Relaxed structures from a DFT study of these cases:
- a 2-atom Ir cluster on α-cristobalite SiO2(101) with 4.9 F per nm²
- a single Ir adatom on α-cristobalite SiO2(101) with 4.9 F per nm²
- a 3-atom Ir cluster on α-cristobalite SiO2(101) with 4.9 F per nm²
- a 4-atom Ir cluster on α-cristobalite SiO2(101) with 4.9 F per nm²
- a 5-atom Ir cluster on α-cristobalite SiO2(101) with 4.9 F per nm²
- a 6-atom Ir cluster on α-cristobalite SiO2(101) with 4.9 F per nm²

They can include metastable forms and reference structures, such as a clean host or a free molecule. Learned potentials proposed many of the starting structures, and made any amorphous part.

A slab (F8H8Ir5O56Si32, net moment 3 μB), relaxed in r2SCAN+rVV10 with the first 40 atoms held:
109
Lattice="12.8567 0 0 -2.0524 12.6918 0 0 0 26.7" pbc="T T F"
H 7.08 2.814 2
H 3.353 5.987 2
H -0.375 9.16 2
H 8.755 12.333 2
H 1.73 0.184 2.474
H 10.859 3.357 2.474
H 7.132 6.53 2.474
H 3.405 9.703 2.474
O 5.86 1.102 3.332
O 2.133 4.275 3.332
O 11.262 7.448 3.332
O 7.535 10.621 3.332
Si 6.589 2.542 3.355
Si 2.862 5.715 3.355
Si -0.866 8.888 3.355
Si 8.264 12.061 3.355
Si 2.254 0.294 3.843
O 9.267 0.518 3.774
Si 11.383 3.467 3.843
O 5.539 3.691 3.774
Si 7.656 6.64 3.843
O 1.812 6.864 3.774
Si 3.929 9.813 3.843
O 10.941 10.037 3.774
O 0 2.816 3.898
O 9.129 5.989 3.898
O 5.402 9.162 3.898
O 1.675 12.335 3.898
Si 5.232 0.017 4.345
O 2.383 1.84 4.29
Si 1.505 3.19 4.345
O 11.512 5.013 4.29
Si 10.634 6.363 4.345
O 7.785 8.186 4.29
Si 6.907 9.536 4.345
O 4.058 11.359 4.29
O 7.806 2.578 4.414
O 4.078 5.75 4.414
O 0.351 8.923 4.414
O 9.48 12.096 4.414
Si 9.102 1.721 4.844
Si 5.377 4.892 4.833
Si 1.65 8.064 4.844
O 10.407 2.673 4.866
O 6.675 5.856 4.865
O 2.955 9.019 4.867
Si 10.782 11.237 4.852
O -0.774 12.193 4.865
O 5.247 0.682 5.811
O 1.554 3.82 5.832
O 10.676 6.998 5.831
O 6.873 10.13 5.859
O 8.897 1.127 6.331
O 5.186 4.257 6.291
O 1.467 7.458 6.328
O 10.617 10.641 6.344
Si 4.708 0.411 7.305
O 0.292 2.106 7.326
Si 1.045 3.536 7.34
O 9.383 5.29 7.312
Si 10.14 6.714 7.326
O 2.012 11.618 7.317
Si 6.42 9.91 7.393
O 5.681 8.48 7.538
O -0.015 4.692 7.742
O 9.1 7.874 7.749
O 11.02 0.613 7.814
Si 9.564 1.295 7.796
O 3.634 1.507 7.758
O 7.303 3.735 7.816
Si 5.818 4.369 7.769
Si 2.085 7.609 7.813
Si -1.61 10.808 7.832
O 3.557 6.936 7.885
O -0.126 10.176 7.902
O 5.383 11.049 7.882
O 5.989 5.944 8.147
O 9.723 2.847 8.21
O 2.262 9.16 8.215
O -1.511 12.357 8.25
O 5.984 0.495 8.299
Si 12.512 1 8.303
Si 8.785 4.151 8.279
Si 5.066 7.235 8.326
Si 1.393 10.513 8.306
O 2.249 3.587 8.4
O 11.359 6.739 8.382
O 7.702 9.988 8.366
O 8.595 0.545 8.848
O 4.841 3.605 8.755
Si -0.188 5.895 8.798
O 1.104 6.855 8.839
Si 8.971 9.094 8.797
O 10.297 9.993 8.848
Si 5.204 12.359 8.801
Si 3.513 2.679 8.924
F 12.425 1.593 9.754
F 8.771 4.707 9.751
F 1.508 11.046 9.781
F 5.082 7.561 9.909
F -0.394 5.324 10.244
F 8.707 8.519 10.233
F 4.875 11.971 10.309
F 1.908 0.468 10.745
Ir 3.305 1.755 10.952
Ir 5.68 1.563 11.306
Ir 5.034 5.543 11.281
Ir 3.366 3.944 11.821
Ir 5.753 3.585 12.329

A slab (F8H8Ir5O56Si32, net moment 1 μB), relaxed in PBEsol with the first 40 atoms held:
109
Lattice="12.8567 0 0 -2.0524 12.6918 0 0 0 26.7" pbc="T T F"
H 7.08 2.814 2
H 3.353 5.987 2
H -0.375 9.16 2
H 8.755 12.333 2
H 1.73 0.184 2.474
H 10.859 3.357 2.474
H 7.132 6.53 2.474
H 3.405 9.703 2.474
O 5.86 1.102 3.332
O 2.133 4.275 3.332
O 11.262 7.448 3.332
O 7.535 10.621 3.332
Si 6.589 2.542 3.355
Si 2.862 5.715 3.355
Si -0.866 8.888 3.355
Si 8.264 12.061 3.355
Si 2.254 0.294 3.843
O 9.267 0.518 3.774
Si 11.383 3.467 3.843
O 5.539 3.691 3.774
Si 7.656 6.64 3.843
O 1.812 6.864 3.774
Si 3.929 9.813 3.843
O 10.941 10.037 3.774
O 0 2.816 3.898
O 9.129 5.989 3.898
O 5.402 9.162 3.898
O 1.675 12.335 3.898
Si 5.232 0.017 4.345
O 2.383 1.84 4.29
Si 1.505 3.19 4.345
O 11.512 5.013 4.29
Si 10.634 6.363 4.345
O 7.785 8.186 4.29
Si 6.907 9.536 4.345
O 4.058 11.359 4.29
O 7.806 2.578 4.414
O 4.078 5.75 4.414
O 0.351 8.923 4.414
O 9.48 12.096 4.414
Si 1.653 8.064 4.848
Si 9.109 1.718 4.862
O 10.413 2.679 4.883
Si 5.381 4.893 4.856
O 6.685 5.854 4.883
O 2.957 9.028 4.883
Si 10.782 11.232 4.866
O -0.768 12.194 4.883
O 10.605 7.018 5.817
O 6.952 10.204 5.823
O 5.261 0.616 5.855
O 1.486 3.825 5.851
O 1.461 7.442 6.326
O 8.938 1.133 6.368
O 5.201 4.305 6.356
O 10.628 10.628 6.372
Si 6.498 9.904 7.343
Si 4.797 0.373 7.385
Si 1.064 3.593 7.41
Si 10.3 6.757 7.383
O 5.852 8.425 7.376
O 0.401 2.115 7.488
O 2.015 11.624 7.5
O 9.642 5.288 7.556
O 3.697 6.948 7.695
Si 9.612 1.262 7.846
O 3.746 1.517 7.818
O 7.412 3.828 7.758
Si 5.914 4.441 7.811
Si 2.195 7.553 7.766
O 9.169 7.848 7.84
O 5.403 10.997 7.816
O 11.098 0.618 7.855
O -0.108 10.108 7.933
Si -1.583 10.785 7.861
O 0.007 4.672 7.973
O 11.696 6.962 8.149
O 2.353 9.125 8.179
O 9.74 2.797 8.335
O 2.398 3.692 8.336
O 6.06 5.982 8.296
Si 5.147 7.31 8.299
O 7.774 10.015 8.332
O -1.41 12.334 8.276
O 6.072 0.459 8.381
Si 12.584 0.972 8.395
Si 8.871 4.15 8.389
Si 1.411 10.413 8.361
Si 3.63 2.779 8.827
O 1.368 6.718 8.849
Si 9.007 9.099 8.839
Si 5.279 12.248 8.839
O 8.678 0.438 8.884
O 5.007 3.626 8.874
O 10.311 10.037 8.939
Si -0.097 6 8.961
F 5.028 7.854 9.781
F 12.546 1.394 9.912
F 8.674 4.631 9.889
F 1.497 10.831 9.927
F 3.358 2.261 10.292
F 8.44 8.634 10.308
F 5.008 11.706 10.297
F 11.581 3.861 10.914
Ir 10.027 7.196 10.943
Ir -0.79 5.7 11.096
Ir 1.339 8.837 11.233
Ir -0.86 8.165 11.531
Ir 1.02 6.757 12.302

A slab (F8H8Ir5O56Si32, net moment 1 μB), relaxed in rev-vdW-DF2 with the first 40 atoms held:
109
Lattice="12.8567 0 0 -2.0524 12.6918 0 0 0 26.7" pbc="T T F"
H 7.08 2.814 2
H 3.353 5.987 2
H -0.375 9.16 2
H 8.755 12.333 2
H 1.73 0.184 2.474
H 10.859 3.357 2.474
H 7.132 6.53 2.474
H 3.405 9.703 2.474
O 5.86 1.102 3.332
O 2.133 4.275 3.332
O 11.262 7.448 3.332
O 7.535 10.621 3.332
Si 6.589 2.542 3.355
Si 2.862 5.715 3.355
Si -0.866 8.888 3.355
Si 8.264 12.061 3.355
Si 2.254 0.294 3.843
O 9.267 0.518 3.774
Si 11.383 3.467 3.843
O 5.539 3.691 3.774
Si 7.656 6.64 3.843
O 1.812 6.864 3.774
Si 3.929 9.813 3.843
O 10.941 10.037 3.774
O 0 2.816 3.898
O 9.129 5.989 3.898
O 5.402 9.162 3.898
O 1.675 12.335 3.898
Si 5.232 0.017 4.345
O 2.383 1.84 4.29
Si 1.505 3.19 4.345
O 11.512 5.013 4.29
Si 10.634 6.363 4.345
O 7.785 8.186 4.29
Si 6.907 9.536 4.345
O 4.058 11.359 4.29
O 7.806 2.578 4.414
O 4.078 5.75 4.414
O 0.351 8.923 4.414
O 9.48 12.096 4.414
Si 9.105 1.714 4.865
O 10.415 2.675 4.893
Si 5.378 4.888 4.864
O 6.689 5.847 4.893
Si 1.652 8.062 4.864
O 2.962 9.022 4.891
Si 10.779 11.233 4.867
O -0.767 12.193 4.892
O 5.265 0.651 5.846
O 1.523 3.824 5.848
O 10.655 6.995 5.847
O 6.945 10.181 5.84
O 8.89 1.107 6.356
O 5.164 4.282 6.354
O 1.453 7.458 6.355
O 10.562 10.63 6.358
Si 4.693 0.331 7.332
O 0.242 2.054 7.313
Si 0.959 3.514 7.34
O 9.375 5.235 7.328
Si 10.099 6.691 7.342
O 5.697 8.4 7.302
Si 6.391 9.87 7.332
O 1.929 11.561 7.285
O 3.621 1.474 7.761
O -0.129 4.638 7.778
O 9.029 7.831 7.778
O 5.298 10.992 7.759
O 10.982 0.551 7.915
Si 9.51 1.232 7.857
O 7.261 3.719 7.91
Si 5.789 4.403 7.853
O 3.573 6.933 7.906
Si 2.087 7.582 7.853
O -0.194 10.076 7.898
Si -1.665 10.757 7.857
Si 12.494 0.954 8.339
O 9.679 2.787 8.3
Si 8.77 4.125 8.343
O 5.971 5.956 8.299
Si 5.085 7.308 8.332
O 2.212 9.135 8.31
Si 1.313 10.48 8.332
O -1.502 12.313 8.299
O 5.898 0.377 8.424
O 2.176 3.564 8.415
O 11.322 6.749 8.413
O 7.597 9.937 8.417
Si 3.476 2.69 8.832
Si -0.238 5.878 8.83
O 1.138 6.71 8.829
Si 8.887 9.053 8.842
Si 5.151 12.204 8.834
O 8.52 0.451 8.875
O 4.798 3.624 8.869
O 10.208 9.979 8.88
F 12.519 1.559 9.806
F 8.795 4.718 9.814
F 5.156 7.92 9.797
F 1.347 11.157 9.764
F 3.26 2.109 10.285
F -0.502 5.195 10.273
F 8.643 8.476 10.296
F 4.936 11.603 10.284
Ir -0.321 7.19 11.661
Ir 3.008 8.936 11.975
Ir 1.845 6.93 12.547
Ir 11.294 9.101 12.457
Ir 0.766 9.2 12.588

A slab (F8H8Ir5O56Si32, net moment 5 μB), relaxed in PBEsol with the first 40 atoms held:
109
Lattice="12.8567 0 0 -2.0524 12.6918 0 0 0 26.7" pbc="T T F"
H 7.08 2.814 2
H 3.353 5.987 2
H -0.375 9.16 2
H 8.755 12.333 2
H 1.73 0.184 2.474
H 10.859 3.357 2.474
H 7.132 6.53 2.474
H 3.405 9.703 2.474
O 5.86 1.102 3.332
O 2.133 4.275 3.332
O 11.262 7.448 3.332
O 7.535 10.621 3.332
Si 6.589 2.542 3.355
Si 2.862 5.715 3.355
Si -0.866 8.888 3.355
Si 8.264 12.061 3.355
Si 2.254 0.294 3.843
O 9.267 0.518 3.774
Si 11.383 3.467 3.843
O 5.539 3.691 3.774
Si 7.656 6.64 3.843
O 1.812 6.864 3.774
Si 3.929 9.813 3.843
O 10.941 10.037 3.774
O 0 2.816 3.898
O 9.129 5.989 3.898
O 5.402 9.162 3.898
O 1.675 12.335 3.898
Si 5.232 0.017 4.345
O 2.383 1.84 4.29
Si 1.505 3.19 4.345
O 11.512 5.013 4.29
Si 10.634 6.363 4.345
O 7.785 8.186 4.29
Si 6.907 9.536 4.345
O 4.058 11.359 4.29
O 7.806 2.578 4.414
O 4.078 5.75 4.414
O 0.351 8.923 4.414
O 9.48 12.096 4.414
Si 9.104 1.717 4.858
O 10.413 2.674 4.884
Si 5.379 4.892 4.864
O 6.688 5.848 4.884
Si 1.653 8.066 4.858
O 2.963 9.018 4.883
Si 10.779 11.238 4.855
O -0.769 12.194 4.883
O 5.262 0.661 5.83
O 1.541 3.825 5.842
O 10.682 6.959 5.85
O 6.957 10.125 5.862
O 8.882 1.118 6.344
O 10.548 10.658 6.349
O 5.171 4.355 6.384
O 1.458 7.484 6.359
Si 4.843 0.4 7.375
O 0.322 2.08 7.362
Si 1.028 3.535 7.35
O 9.452 5.24 7.437
Si 10.155 6.699 7.356
Si 6.474 9.924 7.393
O 2.068 11.643 7.448
O 5.876 8.424 7.554
O 9.097 7.885 7.699
O -0.094 10.175 7.701
O 11.041 0.608 7.811
Si 9.529 1.194 7.828
O 3.738 1.517 7.799
O -0.051 4.666 7.785
Si -1.581 10.788 7.797
O 5.355 10.994 7.776
O 7.279 3.811 7.89
Si 5.8 4.456 7.881
O 3.593 7.032 7.867
Si 2.083 7.639 7.85
O 6.145 0.546 8.321
Si 12.525 0.968 8.333
O 9.613 2.734 8.341
O -1.478 12.327 8.293
O 2.26 3.606 8.398
Si 8.782 4.115 8.39
O 5.934 5.986 8.417
O 11.393 6.793 8.401
Si 5.072 7.34 8.416
O 2.2 9.165 8.353
O 7.809 10.084 8.383
Si 1.347 10.537 8.368
O 8.674 0.231 8.822
Si -0.185 5.896 8.831
Si 9.045 9.071 8.807
Si 3.54 2.724 8.851
O 4.85 3.664 8.917
O 1.159 6.79 8.87
O 10.402 9.933 8.866
Si 5.07 12.087 9.005
F 3.655 11.11 9.632
F 12.489 1.525 9.812
F 1.05 11.037 9.837
F 8.783 4.651 9.878
F 4.922 7.867 9.941
F 8.86 8.332 10.192
F 3.281 2.167 10.302
F -0.423 5.344 10.288
Ir 7.449 11.483 10.275
Ir 6.115 9.422 11.281
Ir 5.058 11.637 11.268
Ir 7.909 10.337 12.432
Ir 6.901 12.499 12.444

A slab (F8H8Ir5O56Si32, net moment 5 μB), relaxed in rev-vdW-DF2 with the first 40 atoms held:
109
Lattice="12.8567 0 0 -2.0524 12.6918 0 0 0 26.7" pbc="T T F"
H 7.08 2.814 2
H 3.353 5.987 2
H -0.375 9.16 2
H 8.755 12.333 2
H 1.73 0.184 2.474
H 10.859 3.357 2.474
H 7.132 6.53 2.474
H 3.405 9.703 2.474
O 5.86 1.102 3.332
O 2.133 4.275 3.332
O 11.262 7.448 3.332
O 7.535 10.621 3.332
Si 6.589 2.542 3.355
Si 2.862 5.715 3.355
Si -0.866 8.888 3.355
Si 8.264 12.061 3.355
Si 2.254 0.294 3.843
O 9.267 0.518 3.774
Si 11.383 3.467 3.843
O 5.539 3.691 3.774
Si 7.656 6.64 3.843
O 1.812 6.864 3.774
Si 3.929 9.813 3.843
O 10.941 10.037 3.774
O 0 2.816 3.898
O 9.129 5.989 3.898
O 5.402 9.162 3.898
O 1.675 12.335 3.898
Si 5.232 0.017 4.345
O 2.383 1.84 4.29
Si 1.505 3.19 4.345
O 11.512 5.013 4.29
Si 10.634 6.363 4.345
O 7.785 8.186 4.29
Si 6.907 9.536 4.345
O 4.058 11.359 4.29
O 7.806 2.578 4.414
O 4.078 5.75 4.414
O 0.351 8.923 4.414
O 9.48 12.096 4.414
Si 9.101 1.713 4.862
O 10.414 2.673 4.894
Si 5.378 4.888 4.872
O 6.689 5.849 4.893
Si 1.65 8.063 4.865
O 2.965 9.017 4.894
Si 10.777 11.236 4.861
O -0.768 12.193 4.892
O 5.26 0.674 5.829
O 1.545 3.836 5.84
O 10.692 6.972 5.848
O 6.955 10.141 5.862
O 8.867 1.097 6.342
O 5.17 4.331 6.387
O 1.44 7.467 6.362
O 10.534 10.641 6.351
O 0.306 2.066 7.321
Si 1.005 3.531 7.339
Si 10.135 6.693 7.342
Si 4.822 0.402 7.37
O 9.422 5.233 7.387
Si 6.458 9.929 7.392
O 2.063 11.63 7.429
O 5.843 8.427 7.523
O 9.07 7.878 7.683
O -0.097 10.141 7.69
O 11.036 0.57 7.794
Si 9.529 1.183 7.821
O 3.701 1.511 7.79
O -0.085 4.657 7.769
Si -1.584 10.764 7.798
O 5.352 11.01 7.797
O 7.272 3.775 7.919
Si 5.795 4.436 7.891
O 3.583 6.991 7.857
Si 2.075 7.613 7.853
O 6.117 0.561 8.329
Si 12.524 0.95 8.305
O 9.644 2.735 8.305
O 2.209 9.146 8.348
O -1.468 12.311 8.282
O 2.221 3.596 8.413
Si 8.79 4.105 8.369
O 5.943 5.978 8.401
O 11.356 6.776 8.414
Si 5.064 7.328 8.399
O 7.782 10.066 8.406
Si 1.348 10.517 8.352
O 8.659 0.259 8.838
Si -0.213 5.879 8.834
Si 9.026 9.053 8.805
Si 3.51 2.714 8.855
O 4.823 3.657 8.922
O 1.135 6.774 8.874
O 10.388 9.915 8.869
Si 5.054 12.113 9.021
F 3.65 11.116 9.654
F 12.485 1.525 9.784
F 1.041 11.03 9.822
F 8.826 4.66 9.855
F 4.919 7.869 9.921
F 8.831 8.312 10.191
F 3.255 2.138 10.306
F -0.448 5.308 10.29
Ir 7.471 11.529 10.329
Ir 5.051 11.71 11.312
Ir 6.11 9.474 11.383
Ir 7.917 10.41 12.525
Ir 6.91 12.597 12.486

A slab (F8H8Ir6O56Si32, net moment 6 μB), relaxed in r2SCAN+rVV10 with the first 40 atoms held:
110
Lattice="12.8567 0 0 -2.0524 12.6918 0 0 0 26.7" pbc="T T F"
H 7.08 2.814 2
H 3.353 5.987 2
H -0.375 9.16 2
H 8.755 12.333 2
H 1.73 0.184 2.474
H 10.859 3.357 2.474
H 7.132 6.53 2.474
H 3.405 9.703 2.474
O 5.86 1.102 3.332
O 2.133 4.275 3.332
O 11.262 7.448 3.332
O 7.535 10.621 3.332
Si 6.589 2.542 3.355
Si 2.862 5.715 3.355
Si -0.866 8.888 3.355
Si 8.264 12.061 3.355
Si 2.254 0.294 3.843
O 9.267 0.518 3.774
Si 11.383 3.467 3.843
O 5.539 3.691 3.774
Si 7.656 6.64 3.843
O 1.812 6.864 3.774
Si 3.929 9.813 3.843
O 10.941 10.037 3.774
O 0 2.816 3.898
O 9.129 5.989 3.898
O 5.402 9.162 3.898
O 1.675 12.335 3.898
Si 5.232 0.017 4.345
O 2.383 1.84 4.29
Si 1.505 3.19 4.345
O 11.512 5.013 4.29
Si 10.634 6.363 4.345
O 7.785 8.186 4.29
Si 6.907 9.536 4.345
O 4.058 11.359 4.29
O 7.806 2.578 4.414
O 4.078 5.75 4.414
O 0.351 8.923 4.414
O 9.48 12.096 4.414
Si 9.103 1.719 4.847
Si 5.376 4.892 4.846
Si 1.649 8.064 4.845
O 10.407 2.674 4.865
O 6.68 5.847 4.865
O 2.953 9.019 4.866
Si 10.778 11.236 4.852
O -0.774 12.19 4.866
O 5.261 0.652 5.831
O 1.541 3.849 5.82
O 10.685 6.983 5.832
O 6.923 10.171 5.831
O 8.898 1.131 6.334
O 5.17 4.304 6.331
O 1.439 7.471 6.329
O 10.594 10.644 6.35
O 0.162 2.171 7.233
Si 4.684 0.406 7.318
Si 0.941 3.587 7.295
O 9.297 5.351 7.341
Si 10.095 6.754 7.311
O 5.603 8.503 7.348
Si 6.348 9.934 7.318
O 1.875 11.669 7.319
O 9.085 7.976 7.625
O 3.646 1.578 7.701
O -0.082 4.768 7.696
O 5.325 11.112 7.714
Si 9.485 1.321 7.832
Si 5.753 4.479 7.83
Si 2.036 7.645 7.821
Si -1.661 10.871 7.837
O 10.95 0.655 7.932
O 7.219 3.813 7.928
O 3.504 6.98 7.908
O -0.21 10.191 7.977
O 9.636 2.885 8.205
O 5.911 6.039 8.221
O 2.194 9.205 8.203
O -1.546 12.437 8.168
Si 12.463 1.075 8.279
Si 8.729 4.206 8.325
Si 5.01 7.366 8.325
Si 1.322 10.547 8.332
O 5.883 0.442 8.396
O 2.132 3.587 8.383
O 11.283 6.791 8.399
O 7.574 9.982 8.374
Si 8.857 9.101 8.749
O 8.484 0.572 8.844
Si 3.456 2.764 8.784
O 4.741 3.732 8.832
Si -0.256 5.944 8.792
O 1.036 6.902 8.838
Si 5.147 12.3 8.799
O 10.172 10.076 8.851
F 12.565 1.732 9.7
F 8.788 4.749 9.797
F 5.053 7.912 9.796
F 1.478 11.092 9.799
F 8.649 8.395 10.13
F 3.266 2.151 10.213
F -0.456 5.323 10.214
F 4.951 11.681 10.224
Ir 10.786 10.39 11.033
Ir -0.569 12.2 11.783
Ir 8.966 11.573 11.985
Ir 12.562 0.629 12.706
Ir -1.045 10.257 13.182
Ir 10.002 11.39 14.123

A slab (F8H8Ir6O56Si32, net moment 6 μB), relaxed in r2SCAN+rVV10 with the first 40 atoms held:
110
Lattice="12.8567 0 0 -2.0524 12.6918 0 0 0 26.7" pbc="T T F"
H 7.08 2.814 2
H 3.353 5.987 2
H -0.375 9.16 2
H 8.755 12.333 2
H 1.73 0.184 2.474
H 10.859 3.357 2.474
H 7.132 6.53 2.474
H 3.405 9.703 2.474
O 5.86 1.102 3.332
O 2.133 4.275 3.332
O 11.262 7.448 3.332
O 7.535 10.621 3.332
Si 6.589 2.542 3.355
Si 2.862 5.715 3.355
Si -0.866 8.888 3.355
Si 8.264 12.061 3.355
Si 2.254 0.294 3.843
O 9.267 0.518 3.774
Si 11.383 3.467 3.843
O 5.539 3.691 3.774
Si 7.656 6.64 3.843
O 1.812 6.864 3.774
Si 3.929 9.813 3.843
O 10.941 10.037 3.774
O 0 2.816 3.898
O 9.129 5.989 3.898
O 5.402 9.162 3.898
O 1.675 12.335 3.898
Si 5.232 0.017 4.345
O 2.383 1.84 4.29
Si 1.505 3.19 4.345
O 11.512 5.013 4.29
Si 10.634 6.363 4.345
O 7.785 8.186 4.29
Si 6.907 9.536 4.345
O 4.058 11.359 4.29
O 7.806 2.578 4.414
O 4.078 5.75 4.414
O 0.351 8.923 4.414
O 9.48 12.096 4.414
Si 9.105 1.718 4.849
Si 5.376 4.892 4.846
Si 1.649 8.064 4.846
Si 10.778 11.237 4.845
O 10.409 2.674 4.865
O 6.68 5.846 4.866
O 2.953 9.02 4.866
O -0.775 12.192 4.867
O 5.251 0.646 5.833
O 1.549 3.844 5.822
O 10.654 6.986 5.837
O 6.938 10.162 5.834
O 8.922 1.129 6.34
O 5.171 4.297 6.331
O 1.441 7.471 6.33
O 10.569 10.65 6.333
O 0.217 2.109 7.213
Si 4.681 0.371 7.316
Si 0.961 3.55 7.292
O 9.317 5.312 7.337
Si 10.087 6.733 7.327
O 5.621 8.463 7.321
Si 6.369 9.896 7.321
O 1.89 11.626 7.313
O 3.634 1.53 7.718
O -0.094 4.694 7.709
O 9.07 7.918 7.727
O 5.323 11.063 7.704
Si 9.492 1.301 7.847
Si 5.759 4.455 7.83
Si 2.041 7.62 7.825
Si -1.683 10.801 7.824
O 7.226 3.79 7.923
O 3.513 6.966 7.899
O -0.217 10.139 7.902
O 10.972 0.653 7.951
Si 12.502 1.012 8.238
O 9.638 2.859 8.238
O 5.91 6.009 8.24
O 2.18 9.174 8.245
O -1.531 12.365 8.224
Si 8.733 4.185 8.331
Si 5.021 7.347 8.315
Si 1.294 10.513 8.314
O 5.888 0.413 8.383
O 2.145 3.557 8.386
O 11.304 6.749 8.389
O 7.572 9.938 8.393
O 8.481 0.524 8.825
Si 3.466 2.727 8.79
O 4.754 3.688 8.827
Si -0.249 5.893 8.785
O 1.054 6.834 8.825
Si 8.883 9.103 8.814
O 10.186 10.051 8.847
Si 5.143 12.253 8.78
F -0.153 1.7 9.671
F 8.781 4.744 9.798
F 5.061 7.914 9.779
F 1.335 11.088 9.775
F 3.262 2.13 10.223
F -0.448 5.279 10.212
F 8.686 8.462 10.229
F 4.907 11.63 10.2
Ir 11.846 1.198 11.773
Ir 9.927 11.525 11.821
Ir 9.406 1.028 11.938
Ir 7.489 11.42 11.991
Ir 10.814 1.182 13.914
Ir 8.923 11.538 13.972

A slab (F8H8Ir6O56Si32, net moment 6 μB), relaxed in r2SCAN+rVV10 with the first 40 atoms held:
110
Lattice="12.8567 0 0 -2.0524 12.6918 0 0 0 26.7" pbc="T T F"
H 7.08 2.814 2
H 3.353 5.987 2
H -0.375 9.16 2
H 8.755 12.333 2
H 1.73 0.184 2.474
H 10.859 3.357 2.474
H 7.132 6.53 2.474
H 3.405 9.703 2.474
O 5.86 1.102 3.332
O 2.133 4.275 3.332
O 11.262 7.448 3.332
O 7.535 10.621 3.332
Si 6.589 2.542 3.355
Si 2.862 5.715 3.355
Si -0.866 8.888 3.355
Si 8.264 12.061 3.355
Si 2.254 0.294 3.843
O 9.267 0.518 3.774
Si 11.383 3.467 3.843
O 5.539 3.691 3.774
Si 7.656 6.64 3.843
O 1.812 6.864 3.774
Si 3.929 9.813 3.843
O 10.941 10.037 3.774
O 0 2.816 3.898
O 9.129 5.989 3.898
O 5.402 9.162 3.898
O 1.675 12.335 3.898
Si 5.232 0.017 4.345
O 2.383 1.84 4.29
Si 1.505 3.19 4.345
O 11.512 5.013 4.29
Si 10.634 6.363 4.345
O 7.785 8.186 4.29
Si 6.907 9.536 4.345
O 4.058 11.359 4.29
O 7.806 2.578 4.414
O 4.078 5.75 4.414
O 0.351 8.923 4.414
O 9.48 12.096 4.414
Si 5.377 4.891 4.848
Si 1.649 8.065 4.846
Si 10.778 11.237 4.845
Si 9.101 1.718 4.851
O 10.41 2.667 4.868
O 6.679 5.848 4.865
O 2.953 9.021 4.865
O -0.775 12.194 4.867
O 5.251 0.656 5.827
O 1.543 3.832 5.828
O 10.667 7.007 5.827
O 6.962 10.16 5.83
O 5.182 4.299 6.335
O 1.447 7.474 6.331
O 10.575 10.646 6.331
O 8.886 1.142 6.352
Si 4.71 0.411 7.325
O 0.239 2.13 7.293
Si 0.98 3.571 7.316
O 9.353 5.295 7.276
Si 10.097 6.73 7.312
O 5.604 8.506 7.337
Si 6.391 9.914 7.316
O 1.927 11.665 7.367
O 3.674 1.574 7.733
O -0.068 4.724 7.72
O 9.059 7.896 7.721
O 5.375 11.123 7.654
Si 9.513 1.322 7.832
Si 5.782 4.481 7.829
Si 2.048 7.638 7.825
Si -1.672 10.802 7.821
O 10.977 0.649 7.881
O 7.249 3.817 7.92
O 3.517 6.976 7.901
O -0.195 10.162 7.889
O 9.647 2.869 8.244
O 5.932 6.044 8.209
O 2.201 9.196 8.226
O -1.533 12.365 8.221
Si 12.493 1.008 8.268
Si 8.758 4.212 8.316
Si 5.023 7.365 8.316
Si 1.31 10.528 8.328
O 5.957 0.482 8.352
O 2.18 3.602 8.39
O 11.304 6.76 8.382
O 7.591 9.947 8.391
Si 3.497 2.772 8.805
O 4.783 3.733 8.845
Si -0.242 5.921 8.795
O 1.053 6.876 8.832
Si 8.897 9.091 8.799
O 10.2 10.036 8.834
Si 5.163 12.268 8.762
O 8.557 0.505 8.879
F 12.544 1.601 9.739
F 8.828 4.879 9.735
F 5.065 7.91 9.788
F 1.334 11.065 9.804
F 4.884 11.584 10.143
F 3.288 2.168 10.234
F -0.436 5.322 10.227
F 8.69 8.493 10.228
Ir 8.9 0.861 11.251
Ir 11.167 1.421 11.829
Ir 8.191 3.015 12.206
Ir 10.361 3.547 12.738
Ir 8.326 0.994 13.554
Ir 10.539 1.52 14.106
